Relaxed structures from a DFT study of HCl adsorbed on hydroxylated bixbyite In2O3(111), with 3.4 bridging OH per nm²

They can include metastable forms and reference structures, such as a clean host or a free molecule. Learned potentials proposed many of the starting structures, and made any amorphous part.

A slab (ClH13In48O78), relaxed in r2SCAN+rVV10 with the first 49 atoms held:
140
Lattice="14.3236 0 0 -7.1618 12.4046 0 0 0 28" pbc="T T F"
H 4.276 0.312 5.001
H 11.913 3.546 5
H 5.291 8.563 5
H 0.086 6.326 5.257
H -1.729 9.163 5.256
H 1.632 9.319 5.257
O 4.125 0.157 5.938
O 12.12 3.493 5.937
O 5.232 8.755 5.94
O -0.043 6.332 6.211
O 1.694 9.202 6.211
O -1.659 9.272 6.21
O 3.449 5.996 6.622
O -3.696 6.417 6.621
O 0.241 12.394 6.621
O 8.838 3.029 6.812
O 5.363 3.233 6.812
O 7.277 6.14 6.812
O 10.528 0.131 6.859
O 2.008 3.218 6.858
O 8.942 9.053 6.859
In -1.904 5.331 7.169
In 3.492 8.091 7.17
In -1.595 11.385 7.169
In 3.666 1.933 7.328
In 7.031 1.986 7.265
In 10.812 2.209 7.328
In 9.084 5.096 7.264
In 5.364 5.319 7.264
In 7 8.26 7.328
In -0.003 8.269 7.389
In 1.7 5.216 7.525
In -3.497 8.32 7.525
In 1.79 11.269 7.525
In 0.347 2.245 7.673
In -5.394 10.978 7.673
In 5.04 11.583 7.672
O 1.87 0.644 7.817
O 12.826 1.298 7.816
O 6.782 10.46 7.818
O -0.257 4.351 8.133
O 3.517 10.007 8.134
O -3.268 10.448 8.133
O 5.279 0.783 8.196
O 11.002 4.181 8.196
O 5.197 7.437 8.195
O -1.653 7.294 8.305
O 1.667 7.327 8.305
O -0.021 10.185 8.306
O 7.306 2.25 9.325
O 5.417 4.945 9.335
O 8.719 5.222 9.321
O 10.545 1.848 9.518
O 3.484 2.345 9.544
O 7.445 8.22 9.525
O 1.944 4.879 9.703
O -3.908 8.273 9.683
O 1.953 11.653 9.685
O 5.261 11.64 9.836
O 0.293 2.015 9.857
O -5.56 11.153 9.855
In 2.056 0.889 10.193
In 5.412 1.287 10.201
In 12.526 1.344 10.159
In 10.502 4.054 10.206
In 5.548 7.065 10.21
In 6.885 10.186 10.171
In 0.001 4.138 10.322
In 7.159 4.15 10.333
In -3.582 10.32 10.295
In 3.575 10.341 10.308
In 8.756 1.205 10.457
In 3.796 4.206 10.524
In 1.776 6.931 10.46
In 8.898 6.994 10.464
In -2.058 7.385 10.454
In 0.266 10.492 10.451
O -0.301 6.246 10.768
O 1.898 9.034 10.758
O -1.605 9.527 10.767
O -1.935 3.39 10.943
O -3.269 12.374 10.939
O 5.191 9.031 10.957
O 6.86 0.055 11.13
O 10.829 5.937 11.132
O 3.758 6.383 11.165
O 5.605 3.059 11.358
O 8.877 3.337 11.363
O 6.991 6.033 11.374
O 12.62 0.921 12.267
O 7.192 10.513 12.308
O 1.727 1.046 12.395
O 9.118 0.846 12.454
O 0.276 3.97 12.49
O 9.016 7.501 12.465
O -3.884 10.156 12.464
O 3.603 10.675 12.475
O 3.356 3.989 12.585
O 1.48 7.022 12.753
O -1.857 7.616 12.801
O 0.365 10.218 12.787
In 2.11 9.112 12.944
In -1.755 9.669 12.948
In -0.332 6.031 12.965
In -1.72 3.064 13.107
In 5.357 9.441 13.118
In -3.698 12.25 13.06
In -0.006 0.037 13.196
In 7.321 0.009 13.318
In 3.477 6.083 13.348
In -3.669 6.355 13.329
In 10.831 0.183 13.449
In 8.976 2.968 13.439
In 5.364 3.289 13.409
In 7.306 6.334 13.443
In 8.744 9.311 13.479
In 1.812 3 13.649
O -2.013 5.065 13.767
O 3.778 8.167 13.775
O -1.801 11.591 13.765
O 7.074 2.145 13.894
O 8.956 5.063 13.881
O 5.482 5.316 13.904
O 3.96 1.756 14.02
O 10.872 2.268 14.026
O 6.91 8.333 14.045
O -0.19 1.947 14.303
O -5.47 11.437 14.382
O 5.458 11.46 14.383
O 2.045 5 14.651
O -4.112 8.138 14.689
O 1.912 11.899 14.678
H 3.888 1.645 14.983
H -0.089 1.963 15.266
H 5.529 11.364 15.339
H -5.396 11.668 15.317
H 2.197 4.894 15.596
H -4.188 8.023 15.641
H 1.854 12.045 15.627
Cl 2.044 2.187 16.177

A slab (ClH13In48O78), relaxed in r2SCAN+rVV10 with the first 49 atoms held:
140
Lattice="14.3236 0 0 -7.1618 12.4046 0 0 0 28" pbc="T T F"
H 4.276 0.312 5.001
H 11.913 3.546 5
H 5.291 8.563 5
H 0.086 6.326 5.257
H -1.729 9.163 5.256
H 1.632 9.319 5.257
O 4.125 0.157 5.938
O 12.12 3.493 5.937
O 5.232 8.755 5.94
O -0.043 6.332 6.211
O 1.694 9.202 6.211
O -1.659 9.272 6.21
O 3.449 5.996 6.622
O -3.696 6.417 6.621
O 0.241 12.394 6.621
O 8.838 3.029 6.812
O 5.363 3.233 6.812
O 7.277 6.14 6.812
O 10.528 0.131 6.859
O 2.008 3.218 6.858
O 8.942 9.053 6.859
In -1.904 5.331 7.169
In 3.492 8.091 7.17
In -1.595 11.385 7.169
In 3.666 1.933 7.328
In 7.031 1.986 7.265
In 10.812 2.209 7.328
In 9.084 5.096 7.264
In 5.364 5.319 7.264
In 7 8.26 7.328
In -0.003 8.269 7.389
In 1.7 5.216 7.525
In -3.497 8.32 7.525
In 1.79 11.269 7.525
In 0.347 2.245 7.673
In -5.394 10.978 7.673
In 5.04 11.583 7.672
O 1.87 0.644 7.817
O 12.826 1.298 7.816
O 6.782 10.46 7.818
O -0.257 4.351 8.133
O 3.517 10.007 8.134
O -3.268 10.448 8.133
O 5.279 0.783 8.196
O 11.002 4.181 8.196
O 5.197 7.437 8.195
O -1.653 7.294 8.305
O 1.667 7.327 8.305
O -0.021 10.185 8.306
O 7.308 2.263 9.331
O 5.467 4.954 9.337
O 8.719 5.22 9.348
O 10.547 1.849 9.52
O 3.484 2.345 9.521
O 7.452 8.204 9.544
O 1.942 4.88 9.683
O -3.915 8.27 9.704
O 1.955 11.643 9.678
O 0.29 2.02 9.845
O -5.552 11.141 9.835
O 5.253 11.653 9.839
In 2.06 0.874 10.164
In 5.413 1.285 10.206
In 12.533 1.348 10.164
In 10.502 4.062 10.208
In 5.58 7.066 10.22
In 6.888 10.192 10.156
In 0.002 4.135 10.309
In -3.581 10.33 10.307
In 3.569 10.334 10.299
In 8.754 1.193 10.431
In 7.16 4.149 10.404
In 1.789 6.925 10.448
In -2.046 7.396 10.444
In 0.265 10.485 10.449
In 3.821 4.221 10.457
In 8.892 6.983 10.52
O -0.29 6.245 10.77
O 1.885 9.028 10.768
O -1.604 9.531 10.769
O -1.941 3.391 10.945
O 5.187 9.046 10.92
O -3.263 12.381 10.948
O 6.876 0.045 11.124
O 3.765 6.423 11.118
O 10.85 5.946 11.151
O 5.596 3.038 11.38
O 8.895 3.325 11.385
O 6.986 6.032 11.469
O 12.652 0.945 12.299
O 1.66 0.992 12.303
O 7.199 10.527 12.264
O 9.153 0.791 12.426
O 3.305 4.066 12.448
O 0.26 3.933 12.48
O -3.878 10.177 12.475
O 3.599 10.667 12.473
O 8.995 7.41 12.553
O 1.496 6.979 12.786
O -1.807 7.636 12.797
O 0.369 10.202 12.804
In 2.106 9.082 12.947
In -0.315 6.01 12.956
In -1.768 9.695 12.953
In -1.693 3.053 13.106
In 5.341 9.459 13.068
In -3.68 12.342 13.109
In 0.01 0.01 13.193
In 3.484 6.049 13.316
In -3.575 6.443 13.32
In 0.16 12.377 13.317
In 8.982 2.773 13.4
In 5.224 3.159 13.449
In 10.864 0.15 13.464
In 1.891 2.928 13.463
In 8.759 9.301 13.464
In 7.19 6.371 13.608
O 3.784 8.143 13.745
O -1.993 5.066 13.773
O -1.794 11.61 13.769
O 7.048 2.083 13.866
O 9.107 4.89 13.865
O 5.418 5.22 13.876
O 3.677 1.835 14.042
O 10.914 2.226 14.049
O 6.878 8.43 13.983
O 0.026 1.941 14.395
O -5.479 11.418 14.383
O 5.473 11.475 14.389
O 2.128 4.79 14.675
O -4.038 8.17 14.706
O 1.926 11.931 14.683
H 9 5.019 14.834
H -0.108 1.936 15.348
H 5.538 11.309 15.336
H -5.395 11.514 15.338
H -4.46 7.834 15.511
H 2.303 4.769 15.62
H 1.86 12.04 15.636
Cl 7.889 6.29 16.072

A slab (ClH13In48O78), relaxed in r2SCAN+rVV10 with the first 49 atoms held:
140
Lattice="14.3236 0 0 -7.1618 12.4046 0 0 0 28" pbc="T T F"
H 4.276 0.312 5.001
H 11.913 3.546 5
H 5.291 8.563 5
H 0.086 6.326 5.257
H -1.729 9.163 5.256
H 1.632 9.319 5.257
O 4.125 0.157 5.938
O 12.12 3.493 5.937
O 5.232 8.755 5.94
O -0.043 6.332 6.211
O 1.694 9.202 6.211
O -1.659 9.272 6.21
O 3.449 5.996 6.622
O -3.696 6.417 6.621
O 0.241 12.394 6.621
O 8.838 3.029 6.812
O 5.363 3.233 6.812
O 7.277 6.14 6.812
O 10.528 0.131 6.859
O 2.008 3.218 6.858
O 8.942 9.053 6.859
In -1.904 5.331 7.169
In 3.492 8.091 7.17
In -1.595 11.385 7.169
In 3.666 1.933 7.328
In 7.031 1.986 7.265
In 10.812 2.209 7.328
In 9.084 5.096 7.264
In 5.364 5.319 7.264
In 7 8.26 7.328
In -0.003 8.269 7.389
In 1.7 5.216 7.525
In -3.497 8.32 7.525
In 1.79 11.269 7.525
In 0.347 2.245 7.673
In -5.394 10.978 7.673
In 5.04 11.583 7.672
O 1.87 0.644 7.817
O 12.826 1.298 7.816
O 6.782 10.46 7.818
O -0.257 4.351 8.133
O 3.517 10.007 8.134
O -3.268 10.448 8.133
O 5.279 0.783 8.196
O 11.002 4.181 8.196
O 5.197 7.437 8.195
O -1.653 7.294 8.305
O 1.667 7.327 8.305
O -0.021 10.185 8.306
O 7.319 2.261 9.318
O 5.458 4.952 9.324
O 8.722 5.221 9.327
O 10.552 1.843 9.519
O 3.474 2.337 9.509
O 7.445 8.218 9.527
O 1.946 4.891 9.688
O -3.91 8.277 9.686
O 1.963 11.636 9.698
O -5.56 11.139 9.841
O 0.288 2.019 9.85
O 5.243 11.634 9.858
In 6.886 10.19 10.144
In 2.054 0.87 10.163
In 5.413 1.286 10.2
In 12.528 1.339 10.174
In 10.505 4.053 10.206
In 5.573 7.067 10.202
In 0.003 4.141 10.317
In -3.581 10.332 10.309
In 3.552 10.317 10.339
In 7.169 4.137 10.366
In 3.825 4.204 10.427
In 8.757 1.203 10.453
In 1.796 6.934 10.458
In 8.909 6.991 10.467
In -2.051 7.397 10.459
In 0.256 10.501 10.463
O -0.282 6.254 10.785
O 1.894 9.016 10.827
O -1.619 9.529 10.761
O -1.932 3.383 10.946
O -3.271 12.387 10.943
O 5.194 9.035 10.958
O 6.878 0.083 11.113
O 10.848 5.935 11.136
O 3.782 6.413 11.145
O 5.595 3.051 11.358
O 8.892 3.34 11.374
O 7 6.037 11.375
O 12.631 0.921 12.316
O 1.645 0.971 12.308
O 7.211 10.506 12.286
O 9.151 0.855 12.441
O 3.297 3.989 12.411
O 0.264 3.945 12.496
O 9.024 7.486 12.471
O -3.882 10.2 12.485
O 3.589 10.571 12.579
O 0.321 10.274 12.705
O 1.55 6.956 12.789
O -1.839 7.63 12.805
In -0.327 6.042 12.968
In -1.766 9.699 12.957
In -1.703 3.06 13.107
In 1.999 9.089 13.061
In 5.435 9.487 13.065
In -3.673 12.337 13.107
In -0.004 0.011 13.212
In 7.328 0.023 13.327
In 3.473 5.916 13.27
In -3.662 6.347 13.331
In 8.97 2.952 13.45
In 5.236 3.127 13.436
In 7.279 6.284 13.445
In 10.805 0.166 13.495
In 1.875 2.89 13.462
In 8.772 9.297 13.472
O -1.995 5.064 13.774
O 3.943 8.013 13.801
O -1.795 11.626 13.773
O 7.054 2.132 13.856
O 8.955 5.054 13.888
O 5.452 5.207 13.862
O 3.669 1.825 14.048
O 10.897 2.275 14.033
O 6.907 8.316 14.026
O 0.021 1.932 14.408
O -5.511 11.401 14.404
O 5.476 11.452 14.406
O 2.185 4.741 14.675
O -4.101 8.125 14.689
O 1.881 12.109 14.725
H 3.78 8.136 14.75
H 1.839 11.329 15.297
H -0.119 1.942 15.36
H 5.546 11.329 15.359
H -5.424 11.518 15.356
Cl 1.632 8.999 15.527
H 2.329 4.757 15.625
H -4.119 8.038 15.646

A slab (ClH13In48O78), relaxed in r2SCAN+rVV10 with the first 49 atoms held:
140
Lattice="14.3236 0 0 -7.1618 12.4046 0 0 0 28" pbc="T T F"
H 4.276 0.312 5.001
H 11.913 3.546 5
H 5.291 8.563 5
H 0.086 6.326 5.257
H -1.729 9.163 5.256
H 1.632 9.319 5.257
O 4.125 0.157 5.938
O 12.12 3.493 5.937
O 5.232 8.755 5.94
O -0.043 6.332 6.211
O 1.694 9.202 6.211
O -1.659 9.272 6.21
O 3.449 5.996 6.622
O -3.696 6.417 6.621
O 0.241 12.394 6.621
O 8.838 3.029 6.812
O 5.363 3.233 6.812
O 7.277 6.14 6.812
O 10.528 0.131 6.859
O 2.008 3.218 6.858
O 8.942 9.053 6.859
In -1.904 5.331 7.169
In 3.492 8.091 7.17
In -1.595 11.385 7.169
In 3.666 1.933 7.328
In 7.031 1.986 7.265
In 10.812 2.209 7.328
In 9.084 5.096 7.264
In 5.364 5.319 7.264
In 7 8.26 7.328
In -0.003 8.269 7.389
In 1.7 5.216 7.525
In -3.497 8.32 7.525
In 1.79 11.269 7.525
In 0.347 2.245 7.673
In -5.394 10.978 7.673
In 5.04 11.583 7.672
O 1.87 0.644 7.817
O 12.826 1.298 7.816
O 6.782 10.46 7.818
O -0.257 4.351 8.133
O 3.517 10.007 8.134
O -3.268 10.448 8.133
O 5.279 0.783 8.196
O 11.002 4.181 8.196
O 5.197 7.437 8.195
O -1.653 7.294 8.305
O 1.667 7.327 8.305
O -0.021 10.185 8.306
O 7.33 2.249 9.324
O 5.468 4.937 9.32
O 8.73 5.194 9.337
O 10.547 1.834 9.546
O 3.478 2.354 9.521
O 7.45 8.216 9.531
O 1.945 4.888 9.684
O -3.911 8.269 9.686
O 1.962 11.646 9.71
O 0.306 2.032 9.837
O -5.565 11.139 9.848
O 5.242 11.647 9.854
In 12.559 1.359 10.116
In 2.06 0.872 10.159
In 5.394 1.315 10.186
In 10.501 4.04 10.208
In 5.578 7.068 10.202
In 6.88 10.19 10.169
In 0.009 4.156 10.308
In -3.581 10.326 10.313
In 3.554 10.308 10.335
In 7.168 4.124 10.366
In 8.757 1.187 10.505
In 3.824 4.234 10.455
In 1.798 6.934 10.464
In 8.906 6.98 10.466
In -2.058 7.389 10.456
In 0.269 10.48 10.463
O -0.299 6.251 10.772
O 1.897 9.02 10.82
O -1.616 9.529 10.769
O -1.925 3.391 10.93
O 5.193 9.043 10.942
O -3.264 12.386 10.939
O 6.865 0.102 11.083
O 10.838 5.918 11.137
O 3.79 6.405 11.105
O 5.604 3.049 11.378
O 8.895 3.266 11.391
O 7.009 6.022 11.375
O 12.735 0.966 12.245
O 1.655 0.985 12.303
O 7.17 10.483 12.322
O 0.282 3.951 12.481
O 3.335 4.072 12.46
O 9.028 7.467 12.473
O -3.893 10.185 12.478
O 9.094 0.762 12.598
O 3.592 10.663 12.551
O 1.521 6.935 12.733
O 0.345 10.317 12.684
O -1.857 7.617 12.787
In -0.324 6.053 12.968
In -1.752 9.673 12.968
In -1.65 3.089 13.085
In 2.017 9.048 13.081
In 5.36 9.384 13.103
In -3.705 12.335 13.096
In 7.154 0.061 13.229
In -7.125 12.399 13.219
In 10.993 0.23 13.254
In 3.516 6.057 13.315
In -3.655 6.342 13.329
In 5.212 3.188 13.447
In 1.903 2.941 13.468
In 8.96 2.943 13.47
In 7.295 6.281 13.452
In 8.758 9.283 13.464
O 3.815 8.114 13.71
O -1.982 5.064 13.782
O -1.857 11.597 13.79
O 7.028 2.139 13.896
O 8.974 5.029 13.891
O 5.485 5.239 13.891
O 3.676 1.833 14.033
O 10.928 2.249 13.97
O 6.927 8.296 14.041
O 0.036 1.945 14.394
O -5.488 11.404 14.409
O 5.465 11.549 14.394
O 2.195 4.783 14.675
O -4.096 8.115 14.685
O 1.043 11.945 15.211
H -0.107 1.961 15.347
Cl 0.912 8.935 15.39
H 0.946 10.968 15.381
H -5.403 11.529 15.36
H 5.478 11.495 15.355
H 2.212 4.861 15.632
H -4.112 8.029 15.642
H 0.606 12.397 15.943

A slab (ClH13In48O78), relaxed in r2SCAN+rVV10 with the first 49 atoms held:
140
Lattice="14.3236 0 0 -7.1618 12.4046 0 0 0 28" pbc="T T F"
H 4.276 0.312 5.001
H 11.913 3.546 5
H 5.291 8.563 5
H 0.086 6.326 5.257
H -1.729 9.163 5.256
H 1.632 9.319 5.257
O 4.125 0.157 5.938
O 12.12 3.493 5.937
O 5.232 8.755 5.94
O -0.043 6.332 6.211
O 1.694 9.202 6.211
O -1.659 9.272 6.21
O 3.449 5.996 6.622
O -3.696 6.417 6.621
O 0.241 12.394 6.621
O 8.838 3.029 6.812
O 5.363 3.233 6.812
O 7.277 6.14 6.812
O 10.528 0.131 6.859
O 2.008 3.218 6.858
O 8.942 9.053 6.859
In -1.904 5.331 7.169
In 3.492 8.091 7.17
In -1.595 11.385 7.169
In 3.666 1.933 7.328
In 7.031 1.986 7.265
In 10.812 2.209 7.328
In 9.084 5.096 7.264
In 5.364 5.319 7.264
In 7 8.26 7.328
In -0.003 8.269 7.389
In 1.7 5.216 7.525
In -3.497 8.32 7.525
In 1.79 11.269 7.525
In 0.347 2.245 7.673
In -5.394 10.978 7.673
In 5.04 11.583 7.672
O 1.87 0.644 7.817
O 12.826 1.298 7.816
O 6.782 10.46 7.818
O -0.257 4.351 8.133
O 3.517 10.007 8.134
O -3.268 10.448 8.133
O 5.279 0.783 8.196
O 11.002 4.181 8.196
O 5.197 7.437 8.195
O -1.653 7.294 8.305
O 1.667 7.327 8.305
O -0.021 10.185 8.306
O 7.32 2.237 9.328
O 5.458 4.932 9.318
O 8.719 5.199 9.324
O 10.553 1.845 9.527
O 3.479 2.342 9.519
O 7.446 8.224 9.509
O 1.93 4.883 9.698
O -3.902 8.27 9.688
O 1.959 11.649 9.686
O 5.262 11.646 9.841
O 0.288 2.043 9.858
O -5.56 11.142 9.851
In 12.54 1.342 10.144
In 2.055 0.881 10.174
In 5.417 1.277 10.206
In 10.493 4.041 10.203
In 5.566 7.07 10.2
In 6.885 10.187 10.163
In -0.006 4.167 10.338
In -3.579 10.328 10.317
In 3.573 10.337 10.31
In 7.157 4.124 10.367
In 8.887 6.987 10.428
In 8.759 1.19 10.467
In 3.823 4.216 10.452
In 1.802 6.929 10.462
In -2.058 7.378 10.458
In 0.267 10.479 10.459
O -0.304 6.253 10.827
O 1.897 9.039 10.761
O -1.608 9.518 10.786
O 5.198 9.04 10.942
O -3.269 12.383 10.946
O -1.937 3.385 10.958
O 6.875 0.038 11.136
O 10.821 5.919 11.146
O 3.792 6.403 11.113
O 5.605 3.03 11.374
O 8.887 3.32 11.376
O 7.004 6.031 11.358
O 12.651 0.903 12.286
O 1.641 1.002 12.316
O 7.176 10.491 12.309
O 3.324 4.048 12.441
O 8.966 7.551 12.412
O 9.13 0.843 12.472
O -3.881 10.201 12.496
O 3.61 10.663 12.486
O 0.196 4.007 12.579
O 1.572 6.985 12.705
O -1.915 7.581 12.79
O 0.362 10.178 12.805
In 2.118 9.081 12.957
In -1.769 9.663 12.968
In -1.667 2.95 13.065
In -0.292 6.125 13.061
In 5.356 9.413 13.107
In -3.664 12.345 13.106
In -7.153 12.399 13.212
In 3.514 6.043 13.327
In 10.546 6.435 13.271
In 0.162 12.399 13.332
In 8.961 2.955 13.445
In 5.23 3.156 13.45
In 7.249 6.303 13.436
In 10.824 0.156 13.473
In 1.901 2.96 13.494
In 8.724 9.333 13.462
O -2.196 4.979 13.802
O 3.801 8.142 13.773
O -1.781 11.596 13.774
O 7.058 2.119 13.888
O 8.943 5.075 13.862
O 5.478 5.226 13.856
O 3.681 1.826 14.032
O 10.908 2.261 14.027
O 6.904 8.311 14.048
O 0.015 1.933 14.406
O -5.502 11.417 14.408
O 5.464 11.474 14.404
O 2.382 4.716 14.726
O -4.15 8.139 14.674
O 1.922 11.89 14.69
H -2.01 5.056 14.752
H 1.727 5.141 15.296
H -0.127 1.933 15.359
H 5.522 11.341 15.357
H -5.423 11.534 15.361
Cl -0.186 6.49 15.527
H -4.202 8.008 15.625
H 1.855 11.951 15.646

A slab (ClH13In48O78), relaxed in r2SCAN+rVV10 with the first 49 atoms held:
140
Lattice="14.3236 0 0 -7.1618 12.4046 0 0 0 28" pbc="T T F"
H 4.276 0.312 5.001
H 11.913 3.546 5
H 5.291 8.563 5
H 0.086 6.326 5.257
H -1.729 9.163 5.256
H 1.632 9.319 5.257
O 4.125 0.157 5.938
O 12.12 3.493 5.937
O 5.232 8.755 5.94
O -0.043 6.332 6.211
O 1.694 9.202 6.211
O -1.659 9.272 6.21
O 3.449 5.996 6.622
O -3.696 6.417 6.621
O 0.241 12.394 6.621
O 8.838 3.029 6.812
O 5.363 3.233 6.812
O 7.277 6.14 6.812
O 10.528 0.131 6.859
O 2.008 3.218 6.858
O 8.942 9.053 6.859
In -1.904 5.331 7.169
In 3.492 8.091 7.17
In -1.595 11.385 7.169
In 3.666 1.933 7.328
In 7.031 1.986 7.265
In 10.812 2.209 7.328
In 9.084 5.096 7.264
In 5.364 5.319 7.264
In 7 8.26 7.328
In -0.003 8.269 7.389
In 1.7 5.216 7.525
In -3.497 8.32 7.525
In 1.79 11.269 7.525
In 0.347 2.245 7.673
In -5.394 10.978 7.673
In 5.04 11.583 7.672
O 1.87 0.644 7.817
O 12.826 1.298 7.816
O 6.782 10.46 7.818
O -0.257 4.351 8.133
O 3.517 10.007 8.134
O -3.268 10.448 8.133
O 5.279 0.783 8.196
O 11.002 4.181 8.196
O 5.197 7.437 8.195
O -1.653 7.294 8.305
O 1.667 7.327 8.305
O -0.021 10.185 8.306
O 7.316 2.237 9.327
O 5.457 4.942 9.322
O 8.72 5.205 9.327
O 10.562 1.835 9.535
O 3.47 2.337 9.531
O 7.454 8.202 9.515
O 1.946 4.883 9.684
O -3.911 8.278 9.688
O 1.955 11.645 9.684
O 0.294 2.021 9.854
O -5.566 11.151 9.852
O 5.269 11.655 9.862
In 6.883 10.164 10.147
In 2.042 0.878 10.196
In 5.404 1.272 10.213
In 12.548 1.343 10.186
In 10.494 4.044 10.2
In 5.569 7.065 10.203
In 0.006 4.145 10.307
In -3.589 10.337 10.32
In 3.57 10.334 10.311
In 7.163 4.125 10.364
In 3.826 4.22 10.445
In 8.76 1.191 10.466
In 1.792 6.93 10.451
In 8.907 6.979 10.463
In -2.062 7.397 10.452
In 0.264 10.487 10.453
O -0.291 6.254 10.76
O 1.884 9.026 10.769
O -1.609 9.538 10.764
O -1.934 3.386 10.935
O 5.183 9.029 10.932
O 3.858 0 10.991
O 6.867 0.043 11.134
O 10.854 5.917 11.131
O 3.768 6.427 11.12
O 5.599 3.037 11.367
O 8.887 3.315 11.373
O 6.999 6.024 11.373
O 7.203 10.391 12.267
O 1.576 1.01 12.412
O 12.743 0.989 12.39
O 3.347 4.095 12.445
O 9.142 0.824 12.464
O 0.269 3.951 12.477
O 9.038 7.461 12.464
O -3.87 10.175 12.478
O 3.602 10.661 12.466
O 1.497 6.981 12.794
O -1.86 7.622 12.785
O 0.362 10.199 12.801
In -0.343 6.054 12.932
In 2.11 9.098 12.95
In -1.771 9.687 12.949
In -1.737 3.098 13.08
In 5.362 9.372 13.111
In 7.161 12.248 13.202
In -3.687 12.324 13.166
In 3.511 6.062 13.319
In 10.659 6.335 13.331
In 0.171 12.396 13.332
In 8.958 2.935 13.448
In 1.931 2.968 13.43
In 5.255 3.162 13.442
In 10.844 0.155 13.487
In 7.294 6.264 13.451
In 8.775 9.254 13.484
O -1.982 5.074 13.795
O 3.776 8.135 13.77
O -1.783 11.607 13.78
O 7.055 2.105 13.882
O 8.97 5.028 13.883
O 5.474 5.226 13.888
O 3.683 1.853 14.017
O 10.889 2.265 14.014
O 6.92 8.264 14.033
O -5.445 11.337 14.339
O 5.431 11.359 14.318
O 2.186 4.799 14.712
O -4.084 8.089 14.696
O 1.933 11.889 14.69
O -0.012 2.708 14.835
H -0.005 3.54 15.331
H 5.688 11.46 15.254
H -5.639 11.582 15.265
H -0.056 1.935 15.507
H 2.535 4.683 15.602
H -4.173 7.979 15.646
H 1.887 11.974 15.647
Cl -0.002 0.32 16.378

A slab (ClH13In48O78), relaxed in r2SCAN+rVV10 with the first 49 atoms held:
140
Lattice="14.3236 0 0 -7.1618 12.4046 0 0 0 28" pbc="T T F"
H 4.276 0.312 5.001
H 11.913 3.546 5
H 5.291 8.563 5
H 0.086 6.326 5.257
H -1.729 9.163 5.256
H 1.632 9.319 5.257
O 4.125 0.157 5.938
O 12.12 3.493 5.937
O 5.232 8.755 5.94
O -0.043 6.332 6.211
O 1.694 9.202 6.211
O -1.659 9.272 6.21
O 3.449 5.996 6.622
O -3.696 6.417 6.621
O 0.241 12.394 6.621
O 8.838 3.029 6.812
O 5.363 3.233 6.812
O 7.277 6.14 6.812
O 10.528 0.131 6.859
O 2.008 3.218 6.858
O 8.942 9.053 6.859
In -1.904 5.331 7.169
In 3.492 8.091 7.17
In -1.595 11.385 7.169
In 3.666 1.933 7.328
In 7.031 1.986 7.265
In 10.812 2.209 7.328
In 9.084 5.096 7.264
In 5.364 5.319 7.264
In 7 8.26 7.328
In -0.003 8.269 7.389
In 1.7 5.216 7.525
In -3.497 8.32 7.525
In 1.79 11.269 7.525
In 0.347 2.245 7.673
In -5.394 10.978 7.673
In 5.04 11.583 7.672
O 1.87 0.644 7.817
O 12.826 1.298 7.816
O 6.782 10.46 7.818
O -0.257 4.351 8.133
O 3.517 10.007 8.134
O -3.268 10.448 8.133
O 5.279 0.783 8.196
O 11.002 4.181 8.196
O 5.197 7.437 8.195
O -1.653 7.294 8.305
O 1.667 7.327 8.305
O -0.021 10.185 8.306
O 7.313 2.246 9.328
O 5.448 4.946 9.328
O 8.718 5.211 9.328
O 10.55 1.843 9.525
O 3.48 2.343 9.524
O 7.448 8.216 9.525
O 1.94 4.882 9.69
O -3.907 8.278 9.689
O 1.959 11.645 9.69
O 0.29 2.022 9.847
O -5.56 11.139 9.847
O 5.262 11.647 9.848
In 2.057 0.873 10.164
In 5.415 1.282 10.206
In 12.535 1.346 10.168
In 10.501 4.049 10.206
In 5.561 7.071 10.206
In 6.887 10.184 10.168
In -0.002 4.139 10.312
In -3.581 10.331 10.312
In 3.574 10.337 10.314
In 7.16 4.134 10.366
In 8.759 1.198 10.462
In 3.817 4.217 10.461
In 1.785 6.926 10.455
In 8.901 6.987 10.463
In -2.059 7.392 10.455
In 0.267 10.488 10.456
O -0.293 6.253 10.774
O 1.891 9.025 10.775
O -1.604 9.53 10.774
O -1.935 3.386 10.949
O 5.192 9.038 10.948
O -3.264 12.382 10.945
O 6.875 0.047 11.132
O 10.841 5.931 11.132
O 3.762 6.424 11.133
O 5.599 3.04 11.375
O 8.886 3.329 11.376
O 6.993 6.033 11.376
O 12.647 0.941 12.311
O 1.654 0.983 12.304
O 7.183 10.483 12.312
O 9.13 0.845 12.463
O 0.264 3.95 12.488
O 3.328 4.068 12.463
O 9.021 7.486 12.465
O -3.881 10.195 12.488
O 3.608 10.663 12.491
O 1.489 6.978 12.809
O -1.865 7.622 12.807
O 0.369 10.204 12.808
In -0.35 6.032 12.953
In 2.109 9.088 12.955
In -1.768 9.688 12.954
In -1.695 3.054 13.113
In 5.362 9.413 13.11
In -3.677 12.339 13.104
In 0.002 0.002 13.205
In 7.328 0.004 13.326
In 3.497 6.05 13.328
In 10.65 6.346 13.327
In 8.961 2.952 13.448
In 5.235 3.165 13.447
In 7.282 6.287 13.449
In 10.835 0.176 13.463
In 1.889 2.932 13.46
In 8.751 9.298 13.467
O -2.008 5.056 13.777
O 3.785 8.14 13.775
O -1.786 11.613 13.773
O 7.051 2.119 13.893
O 8.957 5.049 13.893
O 5.468 5.234 13.893
O 3.677 1.834 14.042
O 10.888 2.267 14.041
O 6.911 8.3 14.043
O 0.028 1.945 14.388
O -5.495 11.416 14.394
O 5.466 11.462 14.4
O 2.18 4.773 14.703
O -4.113 8.127 14.701
O 1.929 11.902 14.701
H -0.039 1.936 15.349
H -5.4 11.589 15.337
H 5.532 11.34 15.353
H 2.398 4.701 15.637
H -4.244 7.981 15.642
H 1.865 12.098 15.64
Cl 2.591 1.445 16.775
H 2.069 1.343 17.944
